Tetragonal ScCdGaC2 from first principles

ScCdGaC2 was built from ScCdInC2 (P-4m2; itself a randomly generated crystal) by replacing In by Ga.

PBE: plane-wave DFT (VASP), gave the structure
MACE-MPA-0: machine-learned potential, relaxed for itself
r2SCAN: meta-GGA DFT (VASP), at the PBE geometry

Computing times, on virtual CPUs of a shared server
Method | k-points | One run
PBE (VASP) | 10×10×7 | 80 s on 1 CPU
r2SCAN (VASP) | 10×10×7 | 5.3 min on 1 CPU
MACE-MPA-0 | n/a | under 1 s on 1 CPU
One run is the wall time to compute the 5-atom cell from scratch, at fixed geometry with those k-points, plus any analysis of its bands, orbitals and charges, which differs between methods.

A machine-learned potential finds that this structure, once disturbed, distorts and gains at least 159 meV per atom. The formation energy's elemental references include diamond-cubic C.

{"space_group": "P-4m2 (No. 115)", "abc_angstrom": [3.763, 3.763, 5.606], "angles": [90, 90, 90], "sites": [["C", "2g", 0, 0.5, 0.2493], ["Sc", "1a", 0, 0, 0], ["Cd", "1d", 0, 0, 0.5], ["Ga", "1c", 0.5, 0.5, 0.5]]}

Property | Method and value
Band gap (eV) | PBE gives 0.29, r2SCAN gives 0.52
Formation energy (eV/atom) | PBE gives 0.626, MACE-MPA-0 gives 0.676
Volume per atom (Å³) | PBE gives 15.88, MACE-MPA-0 gives 15.88
Harmonic-mean electron mass (m_e) | r2SCAN gives 0.207
Harmonic-mean hole mass (m_e) | r2SCAN gives 0.79
Highest TO phonon at Γ (cm⁻¹) | PBE gives 504, MACE-MPA-0 gives 480

At 0 K, PBE finds it unstable, with imaginary vibration at the zone centre (down to 46i cm⁻¹). In PBE it is unstable against its elements.